Relaxed structures from a DFT study of H2 adsorbed on bare amorphous InGaZnO4

They can include metastable forms and reference structures, such as a clean host or a free molecule. Learned potentials proposed many of the starting structures, and made any amorphous part.

A slab (Ga12H8In12O51Zn12), relaxed in r2SCAN+rVV10 with the first 49 atoms held:
95
Lattice="10.829 0 0 0.3179 10.7511 0 0 0 28" pbc="T T F"
H 6.159 1.301 5.038
H 9.985 6.903 5
O 6.706 1.677 5.732
H 1.831 8.44 5.737
O 10.09 6.826 5.95
H 6.772 5.285 6.134
O 8.868 9.608 6.05
O 2.513 8.651 6.381
H 3.297 10.146 6.561
Zn 3.717 7.121 6.902
Zn 6.086 3.032 7.03
O 6.423 4.947 6.963
O 2.601 5.678 7.016
In 7.698 0.346 7.124
Zn 0.766 6.134 7.088
Ga 9.493 8.29 7.071
O 3.888 10.652 7.162
O 5.386 7.717 7.442
O 4.489 2.702 8.114
O 0.259 7.92 8.051
O 1.716 3.176 8.243
Zn 1.709 9.127 8.236
Ga 4.83 9.322 8.173
O 7.258 2.042 8.269
In 2.622 1.39 8.402
H 9.552 5.044 8.396
O 10.501 5.272 8.447
O 8.415 7.617 8.45
O 6.345 10.305 8.376
In 3.377 4.463 8.578
In 6.727 6.307 8.645
O 9.246 10.389 8.787
O 0.994 0.127 8.881
O 3.435 8.629 9.243
In 5.629 1.426 9.6
O 8.09 4.944 9.619
O 4.987 5.459 9.582
Ga 10.218 0.599 9.681
O 9.913 2.411 9.734
Zn 8.079 2.971 9.749
In 10.23 7.105 9.838
In 7.68 9.351 9.783
In 0.573 3.853 9.89
O 3.678 0.929 10.12
O 2.184 5.177 10.183
Zn 4.381 7.154 10.381
O 6.287 7.765 10.385
O 6.467 2.804 10.964
Zn 2.419 8.977 10.968
O 6.561 0.067 11.002
O 0.613 8.412 10.988
O 10.431 5.524 11.19
O 8.835 8.295 11.178
Zn 5.691 4.553 11.289
O 1.505 2.469 11.422
Ga 8.696 4.998 11.422
O 9.992 0.291 11.531
Ga 2.926 1.268 11.795
O 3.232 7.312 11.916
Ga 7.115 7.507 12.115
Ga 10.214 9.252 12.075
In 2.366 5.39 12.227
O 7.148 5.657 12.157
O 9.026 3.419 12.309
O 2.87 10.262 12.288
In 10.659 2.039 12.637
O 4.258 4.569 12.601
In 6.401 1.182 12.67
O 4.353 1.687 12.895
O 5.786 8.376 13.247
Zn 3.896 8.477 13.35
O 8.348 7.811 13.546
O 1.212 4.715 13.814
O 6.539 2.899 13.93
Ga 4.698 3.29 13.851
O 10.677 9.583 13.864
O 1.366 1.498 14.029
Ga 8.277 3.392 14.038
Zn 1.888 10.41 14.005
O 7.474 10.63 14.203
O 9.383 1.945 14.384
Zn 9.025 0.109 14.526
Ga 7.042 8.884 14.515
O 2.52 8.735 14.663
O 8.853 4.957 14.84
Zn 0.833 8.041 14.805
Ga 8.604 6.817 15.096
In 1.955 3.083 15.232
Ga 10.747 5.039 15.168
O 3.904 3.33 15.437
O 10.456 6.849 15.479
O 7.474 7.919 16.003
O 0.485 3.847 16.357
H 9.195 9.983 16.552
H 9.61 10.608 16.651

A slab (Ga12H8In12O51Zn12), relaxed in r2SCAN+rVV10 with the first 49 atoms held:
95
Lattice="10.829 0 0 0.3179 10.7511 0 0 0 28" pbc="T T F"
H 6.159 1.301 5.038
H 9.985 6.903 5
O 6.706 1.677 5.732
H 1.831 8.44 5.737
O 10.09 6.826 5.95
H 6.772 5.285 6.134
O 8.868 9.608 6.05
O 2.513 8.651 6.381
H 3.297 10.146 6.561
Zn 3.717 7.121 6.902
Zn 6.086 3.032 7.03
O 6.423 4.947 6.963
O 2.601 5.678 7.016
In 7.698 0.346 7.124
Zn 0.766 6.134 7.088
Ga 9.493 8.29 7.071
O 3.888 10.652 7.162
O 5.386 7.717 7.442
O 4.489 2.702 8.114
O 0.259 7.92 8.051
O 1.716 3.176 8.243
Zn 1.709 9.127 8.236
Ga 4.83 9.322 8.173
O 7.258 2.042 8.269
In 2.622 1.39 8.402
H 9.552 5.044 8.396
O 10.501 5.272 8.447
O 8.415 7.617 8.45
O 6.345 10.305 8.376
In 3.377 4.463 8.578
In 6.727 6.307 8.645
O 9.246 10.389 8.787
O 0.994 0.127 8.881
O 3.435 8.629 9.243
In 5.629 1.426 9.6
O 8.09 4.944 9.619
O 4.987 5.459 9.582
Ga 10.218 0.599 9.681
O 9.913 2.411 9.734
Zn 8.079 2.971 9.749
In 10.23 7.105 9.838
In 7.68 9.351 9.783
In 0.573 3.853 9.89
O 3.678 0.929 10.12
O 2.184 5.177 10.183
Zn 4.381 7.154 10.381
O 6.287 7.765 10.385
O 6.467 2.804 10.964
Zn 2.419 8.977 10.968
O 6.564 0.068 11.004
O 0.615 8.41 10.986
O 10.431 5.525 11.19
O 8.837 8.291 11.175
Zn 5.693 4.555 11.291
O 1.506 2.467 11.413
Ga 8.695 5.003 11.422
O 9.991 0.29 11.535
Ga 2.922 1.266 11.795
O 3.229 7.312 11.914
Ga 7.11 7.518 12.123
Ga 10.215 9.246 12.07
In 2.365 5.392 12.227
O 7.15 5.665 12.16
O 9.021 3.418 12.301
O 2.865 10.261 12.291
In 10.664 2.053 12.63
O 4.257 4.57 12.601
In 6.385 1.178 12.671
O 4.345 1.686 12.898
O 5.773 8.385 13.233
Zn 3.886 8.485 13.347
O 8.338 7.844 13.554
O 1.205 4.713 13.807
O 6.532 2.894 13.927
Ga 4.69 3.291 13.852
O 10.675 9.586 13.864
O 1.368 1.505 14.02
Ga 8.27 3.389 14.03
Zn 1.883 10.416 14.011
O 7.45 10.629 14.225
Zn 9.001 0.109 14.41
O 9.378 1.939 14.371
Ga 6.997 8.879 14.541
O 2.506 8.736 14.666
O 8.846 4.955 14.821
Zn 0.821 8.041 14.82
Ga 8.575 6.812 15.087
In 1.946 3.086 15.236
Ga 10.736 5.044 15.158
O 3.897 3.318 15.438
O 10.432 6.851 15.47
H 5.128 10.343 15.646
H 4.728 9.729 15.807
O 7.383 7.843 15.988
O 0.474 3.858 16.352
